Relaxed structures from a DFT study of antisite disorder in TiAl (P4/mmm); long-range order parameter 0.49, where 1 is ordered and 0 random

They can include metastable forms, forms that only their symmetry keeps from distorting, and reference structures, such as a clean host or a free molecule. Many lattices were held, and may come from another functional. Learned potentials proposed many of the starting structures, and made any amorphous part.

A periodic cell (102 Al and 102 Ti atoms), relaxed in PBEsol with the lattice free:
204
Lattice="0.0372 11.2316 -8.0867 -14.0521 -2.843 -4.0274 -5.6219 8.4253 12.1579" pbc="T T T"
Ti -12.609 7.064 -10.188
Ti -9.83 9.774 -10.119
Ti -6.989 9.792 -10.074
Ti -14 2.944 -8.156
Ti -11.293 5.56 -8.107
Ti -14.013 5.719 -8.103
Ti -11.296 8.318 -8.086
Ti -5.54 8.347 -8.131
Al -8.401 8.433 -8.106
Al -14.045 8.409 -8.05
Al -14.071 11.176 -8.048
Ti -12.645 4.205 -6.097
Ti -4.285 6.93 -6.077
Ti -9.804 7.048 -6.104
Al -7.032 7.033 -6.09
Ti -15.47 9.653 -6.082
Ti -9.917 9.849 -6.125
Ti -6.982 9.811 -6.133
Ti -4.122 9.807 -6.069
Al -1.321 9.901 -6.131
Al -12.628 12.566 -6.05
Ti -12.722 1.427 -6.04
Ti -9.848 4.183 -5.963
Ti -15.484 6.925 -5.975
Ti -12.637 6.982 -6.049
Ti -12.692 9.787 -5.958
Ti -15.464 12.487 -6.036
Al -2.776 5.624 -4.073
Al -8.423 5.662 -4.057
Ti -5.612 8.432 -4.123
Ti -8.424 8.506 -4.113
Ti -11.184 11.236 -4.128
Al -5.612 11.234 -4.062
Ti -2.792 11.165 -4.084
Al -8.394 11.251 -4.066
Ti -13.977 13.934 -4.06
Ti -11.233 -0.053 -4.035
Al -14.054 0.018 -4
Al -14.08 2.757 -3.976
Al -11.259 2.783 -4.014
Ti -8.446 2.782 -4.012
Al -5.612 2.796 -4.016
Al -14.043 5.557 -4.002
Al -11.206 5.636 -4.004
Al -5.59 5.595 -4.025
Al -14.046 8.319 -3.984
Al -11.228 8.429 -4.028
Al -2.789 8.367 -4.03
Al -16.909 11.128 -4.02
Al -14.07 11.112 -4.04
Al -16.811 13.962 -3.997
Al -5.582 14.039 -3.989
Al -2.844 14.031 -3.963
Ti -9.808 1.367 -2.064
Ti -4.139 4.153 -2.08
Al -1.38 4.247 -2.095
Ti -1.337 6.942 -2.072
Ti -6.985 7.018 -2.071
Ti -4.243 9.782 -2.126
Ti -9.876 12.591 -2.077
Ti -15.426 15.318 -2.081
Al -12.656 -1.433 -2.042
Ti -12.628 1.396 -2.01
Ti -7.003 1.449 -2.043
Al -6.989 4.207 -2.046
Ti -9.798 4.286 -1.999
Ti -15.501 6.971 -2.013
Ti -4.195 6.975 -1.974
Ti -9.774 7.175 -2.047
Al -15.457 9.726 -2.005
Ti -12.66 9.754 -2.011
Ti -7.036 9.838 -2.007
Al -9.843 9.885 -2.029
Ti -15.389 12.479 -2
Al -12.63 12.515 -2.028
Ti -4.189 12.57 -2.044
Ti -7.025 12.703 -1.965
Ti -12.547 15.304 -1.981
Ti -15.54 1.41 -1.889
Ti -4.187 1.412 -1.931
Al -12.647 4.147 -1.931
Al -15.475 4.165 -1.9
Ti -12.603 6.896 -1.94
Al -6.98 15.459 -1.905
Ti -4.252 15.46 -1.884
Al -11.288 -0.044 -0.061
Al -8.425 0.035 -0.032
Al -5.591 -0.02 -0.005
Al -2.756 0.033 -0.022
Al -11.209 2.828 0.024
Al -5.599 2.816 -0.021
Ti -8.395 2.871 -0.01
Al -2.793 2.855 0.011
Al -11.177 5.623 0.029
Al -5.564 5.586 -0.018
Al -2.787 5.595 0.002
Al -8.371 5.651 -0.023
Al -14.022 8.327 0.034
Al -5.599 8.421 -0.031
Al -2.793 8.354 0.013
Ti -11.174 8.456 0.042
Al -8.398 8.473 0.006
Al -16.875 11.153 0.006
Al -14.02 11.152 0.037
Al -2.853 11.173 -0.022
Ti -5.688 11.27 0.045
Al -11.224 13.94 -0.002
Al -16.787 13.986 0.015
Al -14.024 13.977 0.002
Al -8.478 14.057 0.015
Ti -14.045 2.724 0.135
Al -16.848 5.603 0.083
Al -14.066 5.55 0.096
Al -16.852 8.357 0.071
Al -11.228 11.195 0.08
Ti -8.449 11.314 0.081
Ti -11.083 16.762 0.128
Ti -8.379 16.865 0.095
Ti -5.704 13.991 0.165
Ti -12.654 15.386 1.932
Al -6.98 1.427 1.989
Al -1.415 1.419 1.982
Al -9.799 1.478 2.01
Ti -4.206 1.462 2.017
Ti -6.894 4.185 2.007
Ti -9.75 4.323 2.03
Ti -12.517 6.952 2.04
Al -6.947 6.97 2
Al -9.769 7.081 2.046
Al -18.303 9.813 2.027
Ti -12.718 9.793 2.003
Al -4.199 9.795 2.024
Ti -18.179 12.56 1.993
Ti -15.372 12.554 1.986
Ti -4.175 12.561 2.02
Ti -4.196 15.45 2.046
Ti -15.466 4.161 2.137
Ti -12.645 4.171 2.103
Al -4.19 4.231 2.091
Ti -15.422 7.001 2.126
Ti -4.202 7.034 2.069
Ti -6.946 9.724 2.051
Ti -15.519 9.77 2.099
Ti -9.874 9.82 2.115
Al -9.89 12.601 2.115
Ti -15.385 15.392 2.12
Al -9.796 15.411 2.097
Al -7.009 15.507 2.096
Ti -12.649 12.581 2.16
Ti -7.186 12.696 2.164
Al -11.176 2.835 4.041
Ti -5.723 14.102 4.043
Al -8.391 2.856 4.066
Al -16.835 5.59 4.077
Al -11.183 5.566 4.082
Al -8.333 5.608 4.059
Al -5.588 5.604 4.116
Ti -2.75 5.632 4.138
Al -16.857 8.438 4.117
Al -14.007 8.369 4.098
Al -11.239 8.413 4.082
Al -8.38 8.398 4.095
Al -5.606 8.431 4.118
Al -16.842 11.221 4.097
Al -14.084 11.179 4.107
Al -11.274 11.171 4.077
Al -8.414 11.18 4.076
Al -5.637 11.25 4.072
Al -14.079 13.989 4.067
Al -11.288 14.039 4.053
Al -8.389 16.87 4.068
Al -5.536 16.892 4.051
Ti -13.966 5.479 4.174
Ti -8.471 14.065 4.175
Ti -18.265 7.045 6.038
Ti -4.205 7.091 6.001
Ti -12.644 12.634 6.044
Ti -7.054 12.628 6.036
Ti -9.736 4.24 6.075
Al -9.77 6.943 6.138
Ti -15.414 6.961 6.074
Ti -12.512 6.979 6.091
Al -9.823 9.77 6.108
Ti -7.035 9.77 6.104
Al -9.863 12.609 6.123
Ti -7.039 15.514 6.093
Ti -18.223 4.248 6.168
Ti -7.029 6.951 6.184
Ti -15.476 9.807 6.165
Ti -12.612 9.867 6.171
Ti -4.2 9.9 6.172
Ti -14.013 5.598 7.998
Ti -19.568 5.674 8.039
Al -16.797 5.578 8.086
Al -14.021 8.39 8.106
Al -5.594 8.461 8.109
Al -8.419 11.216 8.099
Al -5.639 11.319 8.071
Al -5.584 5.655 8.168
Al -11.24 8.366 8.163
Al -8.395 8.413 8.158
Ti -9.789 7.033 10.148
Ti -6.936 7.112 10.087
Ti -7.015 9.916 10.131

A periodic cell (102 Al and 102 Ti atoms), relaxed in PBEsol with the lattice free:
204
Lattice="0.0711 8.4932 -12.0738 -14.1031 -2.9082 -3.9962 -5.5667 11.2271 8.015" pbc="T T T"
Ti -9.769 7.073 -14.174
Ti -12.59 6.955 -14.049
Al -11.185 5.627 -12.089
Al -8.38 5.64 -12.108
Al -14.005 8.414 -12.085
Al -11.19 8.427 -12.133
Al -8.38 8.471 -12.121
Al -5.565 8.46 -12.064
Al -14.029 5.618 -12.035
Al -2.746 8.417 -12.003
Ti -7.041 7.074 -10.169
Al -12.608 4.237 -10.06
Ti -9.817 4.29 -10.104
Al -9.805 7.049 -10.069
Ti -12.54 7.073 -10.072
Ti -15.401 9.816 -10.074
Ti -9.843 9.763 -10.05
Ti -4.122 9.824 -10.091
Ti -6.989 9.909 -10.067
Ti -12.625 12.629 -10.147
Al -15.391 6.993 -10.02
Ti -1.271 7.116 -10.034
Al -12.594 9.824 -10.046
Ti -1.337 9.903 -10.015
Ti -15.443 12.608 -10.032
Ti -9.764 12.6 -10.02
Ti -4.219 6.992 -9.931
Al -8.41 5.64 -8.157
Ti -11.302 2.891 -8.08
Al -5.615 5.601 -8.052
Al -8.341 8.44 -8.081
Al -5.568 8.476 -8.07
Al -5.525 11.266 -8.084
Ti -2.715 11.268 -8.074
Al -11.199 13.978 -8.051
Al -8.407 14.051 -8.079
Al -5.524 14.1 -8.085
Al -19.555 16.744 -8.052
Al -14.116 2.744 -7.986
Al -8.457 2.826 -8.048
Ti -11.254 5.618 -8.033
Ti -2.755 5.665 -7.99
Al 0.034 5.651 -8.021
Al -16.789 8.366 -8.003
Al -13.957 8.402 -8.003
Ti -11.155 8.383 -7.975
Ti -2.752 8.469 -7.989
Ti -16.893 11.226 -7.995
Al -14.011 11.21 -8.035
Al -11.211 11.21 -8.016
Ti -8.424 11.157 -8.024
Al -16.812 14.017 -8.042
Al -13.984 14.03 -8.042
Ti -13.935 5.588 -7.946
Ti -12.675 1.319 -6.063
Ti -9.853 1.44 -6.06
Ti -7.059 4.292 -6.078
Ti -4.229 6.969 -6.111
Ti -6.92 9.896 -6.057
Ti -4.066 9.9 -6.055
Al -6.993 12.683 -6.082
Al -9.748 15.45 -6.096
Ti -6.98 15.506 -6.084
Ti -15.551 4.088 -6.002
Ti -12.668 4.133 -5.984
Al -9.846 4.204 -6.047
Ti -1.434 4.165 -6.034
Ti -15.359 6.952 -5.999
Al -9.774 6.984 -6.039
Ti -1.345 7.034 -6.015
Ti -12.577 7.091 -6.008
Al -7.02 7.06 -6.029
Ti -15.44 9.763 -6.029
Ti -9.769 9.777 -6.039
Ti -15.379 12.566 -5.98
Al -12.588 12.632 -5.973
Ti -9.779 12.636 -5.966
Ti -18.228 12.653 -6.008
Al -4.067 12.692 -6.03
Al -18.172 15.382 -6.04
Ti -12.541 15.355 -5.987
Ti -15.409 15.505 -6.011
Ti -4.11 15.483 -5.988
Ti -4.245 4.122 -5.927
Ti -12.63 9.921 -5.896
Al -5.681 5.6 -4.056
Al -5.492 8.462 -4.058
Ti -2.655 8.463 -4.067
Al -8.343 11.277 -4.067
Ti -8.279 14.117 -4.051
Ti -5.597 16.761 -4.066
Al -14.077 -0.134 -3.996
Al -11.271 -0.076 -4.048
Al -8.425 -0.005 -4.041
Al -14.119 2.684 -4.038
Al -11.272 2.723 -4.012
Al -2.823 2.731 -4.006
Al -8.42 2.836 -4.044
Al -5.634 2.776 -4.009
Al -0.016 2.823 -4.035
Ti -14.09 5.5 -4.049
Al -11.262 5.549 -3.962
Ti -8.474 5.63 -4.017
Al -2.813 5.623 -4.031
Al -16.841 8.377 -3.997
Al -14.014 8.386 -3.986
Al -11.136 8.437 -4.013
Al -8.318 8.431 -4.027
Al -16.852 11.211 -4.005
Ti -14.074 11.196 -3.962
Al -11.182 11.227 -3.972
Al -5.501 11.282 -4.034
Ti -16.747 13.976 -3.962
Al -13.975 14.039 -3.995
Al -11.16 14.03 -4.012
Al -5.555 14.058 -3.999
Al -11.136 16.875 -4.05
Al -8.317 16.905 -4
Ti -9.723 12.707 -2.156
Ti -12.661 1.282 -2.075
Ti -15.544 4.095 -2.11
Ti -7.018 7.049 -2.057
Al -4.207 7.029 -2.056
Ti -6.901 9.903 -2.149
Ti -6.999 -1.42 -1.992
Ti -15.481 1.266 -2.008
Ti -9.873 1.327 -2.02
Al -1.418 1.348 -1.981
Ti -7.007 1.425 -2.033
Ti -12.718 4.074 -2.008
Ti -9.822 4.141 -2.001
Ti -1.424 4.07 -1.988
Al -7.056 4.24 -2.011
Ti -4.271 4.18 -1.989
Al -15.438 6.909 -2.024
Al -12.655 6.914 -2.024
Al -9.777 6.984 -2.012
Ti -18.292 9.784 -1.958
Ti -9.657 9.83 -2.01
Ti -12.619 9.858 -1.989
Ti -4.09 9.857 -2.038
Ti -18.268 12.643 -1.988
Ti -15.367 12.631 -2.023
Ti -6.931 12.625 -1.98
Ti -4.134 12.693 -2.013
Ti -12.498 15.443 -2.04
Al -9.739 15.459 -2.02
Ti -7.025 15.467 -2.009
Ti -4.167 1.283 -1.928
Ti -15.438 9.767 -1.939
Ti -12.532 12.572 -1.92
Ti -11.156 8.347 -0.107
Al -5.606 8.46 -0.051
Al -2.759 8.457 -0.057
Al -14.101 2.704 -0.021
Al -11.271 2.75 -0.035
Al -8.464 2.781 0.005
Al -5.622 2.808 -0.013
Al -2.829 2.8 0.01
Al -16.875 5.492 -0.006
Al -14.109 5.519 -0.014
Ti -11.271 5.577 -0.047
Ti -8.485 5.617 -0.03
Ti -5.691 5.648 0.038
Ti -2.855 5.601 -0.023
Ti -16.772 8.318 -0.03
Ti -13.948 8.425 -0.04
Ti -8.415 8.373 0.046
Ti -11.174 11.065 0.024
Al -16.841 11.2 -0.002
Al -13.991 11.202 0.023
Al -8.349 11.21 -0.047
Al -5.538 11.234 -0.019
Al -11.165 14.014 -0.002
Al -8.384 14.058 -0.018
Al -5.544 14.097 -0.005
Ti -4.217 4.242 1.944
Ti -18.2 6.891 1.884
Ti -6.966 12.645 1.922
Ti -7.043 4.173 1.972
Ti -15.405 6.944 2.037
Al -12.644 6.942 1.963
Ti -9.884 6.922 2.021
Al -7.065 6.984 2.001
Al -4.199 7.061 1.953
Ti -18.316 9.723 1.976
Ti -12.632 9.729 1.996
Al -9.805 9.729 2.028
Ti -15.443 9.796 1.956
Al -6.934 9.839 1.999
Ti -4.107 9.843 1.986
Ti -12.528 12.632 1.97
Al -9.746 12.583 1.975
Ti -8.379 8.391 3.935
Al -2.782 5.611 3.982
Al -16.844 8.342 3.977
Al -13.994 8.349 4.048
Al -5.598 8.416 4.034
Al -11.197 11.195 4.027
Al -8.341 11.195 3.983
Al -5.539 11.222 3.956
Al -11.209 8.313 4.06
Al -9.745 9.759 5.996
Ti -6.961 9.846 6.042

A periodic cell (102 Al and 102 Ti atoms), relaxed in PBEsol with the lattice free:
204
Lattice="11.2753 8.5079 -4.0403 -5.532 11.2095 8.0944 8.4108 -2.7575 12.1574" pbc="T T T"
Al 9.918 7.077 -2.013
Ti 9.957 9.901 -1.931
Al 2.808 2.845 0
Al 5.693 5.649 0.039
Ti 8.615 5.627 -0.005
Al 8.509 8.483 0.039
Al 8.47 11.329 -0.023
Ti 11.365 8.37 0.08
Al 5.692 8.481 0.065
Ti 4.186 1.401 1.923
Ti 7.119 12.73 1.89
Ti 1.428 4.163 2.019
Ti 4.244 4.236 2.03
Ti 7.087 4.248 1.963
Ti 7.145 7.043 2.035
Ti 4.263 7.067 2.042
Al 9.889 7.085 2.047
Ti 9.889 9.903 1.986
Ti 12.728 9.891 2.038
Ti 7.023 15.511 2.035
Al 1.408 1.397 2.081
Ti 9.874 4.265 2.111
Ti 1.378 7.057 2.052
Ti 12.728 7.054 2.138
Ti 4.306 9.887 2.108
Ti 7.059 9.92 2.082
Ti 9.863 12.807 2.072
Al 2.853 2.779 4.01
Al 5.627 2.817 4.005
Al 2.83 5.627 4.027
Al 5.681 5.641 4.031
Ti -0.043 8.469 4.005
Ti 11.27 8.519 3.956
Al 5.686 11.315 4.045
Al 8.484 11.323 4.034
Al 11.3 11.309 4.031
Ti 2.826 14.057 4.04
Al 5.684 14.063 4.01
Al 8.469 14.137 4.009
Al 2.814 0.01 4.051
Al 0.025 2.779 4.082
Al 8.404 2.872 4.07
Al 0.013 5.656 4.086
Al 8.461 5.676 4.079
Al 11.278 5.71 4.092
Al 14.151 5.738 4.065
Al 2.829 8.456 4.058
Ti 5.686 8.51 4.061
Ti 8.516 8.509 4.124
Al 14.138 8.544 4.09
Al 2.885 11.255 4.072
Al 5.689 16.931 4.053
Ti 6.902 1.382 5.997
Ti 1.437 4.156 6.045
Ti 4.265 4.158 6.046
Ti 9.925 4.275 6.042
Ti 4.261 7.015 6.048
Ti 12.72 7.108 6.01
Ti 7.114 9.889 6.012
Ti 9.825 12.855 5.982
Al 4.29 15.458 6.015
Ti 7.102 15.45 5.989
Ti 7.21 18.378 6.008
Ti 4.262 -1.339 6.077
Al 4.233 1.411 6.059
Al 12.673 4.296 6.138
Ti 1.471 7.005 6.094
Ti 7.082 7.043 6.066
Ti -1.387 7.107 6.101
Ti 9.854 7.103 6.128
Ti 15.555 7.112 6.137
Al -1.315 9.844 6.094
Ti 1.391 9.84 6.081
Ti 4.274 9.876 6.116
Al 12.697 9.862 6.064
Ti 9.95 9.982 6.07
Ti 1.536 12.631 6.079
Al 4.264 12.662 6.081
Ti 9.92 15.613 6.067
Ti 7.057 4.207 6.158
Ti -1.296 12.591 6.184
Ti 12.691 12.646 6.161
Ti 7.009 12.701 6.151
Ti 1.522 15.409 6.17
Ti 8.582 8.524 8.031
Al 8.475 11.368 8.049
Ti 8.417 14.241 8.039
Al 11.241 14.159 8.012
Al 5.652 0.003 8.084
Ti 8.478 0.07 8.056
Al 2.834 2.79 8.098
Ti 5.621 2.789 8.108
Ti 11.258 2.85 8.137
Al 8.439 2.885 8.13
Ti 2.844 5.531 8.07
Ti 0.102 5.57 8.068
Al 5.65 5.613 8.088
Al 8.491 5.665 8.127
Al 11.305 5.675 8.113
Ti 14.142 5.689 8.147
Al 16.909 5.658 8.134
Al -2.776 8.419 8.104
Al 0.072 8.406 8.098
Al 2.883 8.4 8.087
Al 5.706 8.437 8.07
Al 11.336 8.494 8.078
Ti 14.173 8.498 8.097
Al 0.119 11.241 8.118
Al 2.877 11.236 8.129
Al -2.731 11.268 8.095
Al 5.695 11.283 8.132
Al 11.258 11.348 8.065
Al 0.103 14.042 8.117
Al 5.853 16.845 8.092
Ti 8.555 17.038 8.118
Al 14.023 2.921 8.189
Ti 16.88 8.482 8.203
Al 14.117 11.35 8.191
Al 2.906 14.05 8.161
Al 5.67 14.108 8.156
Ti 1.476 6.96 10.003
Ti 12.591 12.753 10.03
Al 7.066 -1.389 10.132
Ti 9.816 1.482 10.14
Ti 12.636 1.483 10.137
Ti 6.987 4.239 10.124
Ti 4.228 6.961 10.103
Ti 7.137 7.112 10.106
Ti 15.473 7.057 10.106
Ti 1.41 9.817 10.11
Al -1.33 9.853 10.113
Ti 4.343 9.87 10.09
Al 7.117 9.867 10.103
Al 12.683 9.912 10.092
Ti 9.869 10.004 10.075
Ti 15.53 10.019 10.13
Al 9.862 12.769 10.06
Al 7.155 15.512 10.128
Al 6.977 1.413 10.165
Ti 4.166 1.484 10.231
Al 4.227 4.233 10.155
Ti 9.858 4.286 10.194
Ti 12.642 4.338 10.239
Ti 15.522 4.307 10.249
Ti 9.942 7.125 10.163
Al 12.705 7.113 10.153
Ti 1.469 12.648 10.183
Ti 4.226 12.691 10.17
Ti 7.102 12.728 10.171
Ti 9.899 15.496 10.151
Al 2.922 8.439 12.049
Al 2.823 5.621 12.137
Al 8.433 5.707 12.14
Ti 5.609 5.752 12.138
Al 0.08 8.396 12.143
Ti 5.71 8.442 12.113
Al 8.504 8.488 12.127
Ti 11.22 8.62 12.127
Ti 0.017 11.165 12.107
Al 2.868 11.227 12.134
Al 5.66 11.268 12.116
Al 8.501 11.315 12.123
Al 11.329 11.34 12.111
Al 14.052 11.4 12.126
Al 5.686 14.063 12.143
Al 8.393 -2.736 12.153
Al 8.439 0.015 12.165
Al 5.595 2.903 12.23
Al 8.44 2.881 12.163
Al 11.246 2.885 12.193
Al 11.257 5.743 12.188
Al 14.052 8.544 12.172
Al 8.505 14.12 12.164
Al 11.315 14.119 12.171
Al 14.068 14.171 12.226
Al 11.427 16.912 12.164
Ti 7.066 7.049 14.094
Ti 9.933 7.116 14.121
Ti 1.535 9.741 14.124
Ti 4.354 9.878 14.146
Ti 7.058 12.702 14.095
Ti 9.891 15.519 14.134
Al 7.038 1.455 14.247
Al 6.956 4.332 14.198
Al 1.47 6.993 14.2
Al 4.283 7.147 14.155
Al 7.126 9.878 14.154
Al 9.945 9.914 14.199
Ti 12.678 9.945 14.175
Ti 4.238 12.71 14.206
Al 9.881 12.746 14.21
Ti 12.79 15.513 14.195
Ti 4.167 4.379 14.256
Al 12.635 12.75 14.267
Ti 5.613 2.997 16.225
Ti 2.949 8.472 16.228
Al 5.739 8.469 16.215
Al 8.488 8.527 16.228
Al 5.752 11.298 16.201
Ti 8.562 11.373 16.177
Al 5.599 5.746 16.255
Ti 11.191 14.076 16.299
Ti 4.312 9.857 18.103
Ti 4.348 7.127 18.375
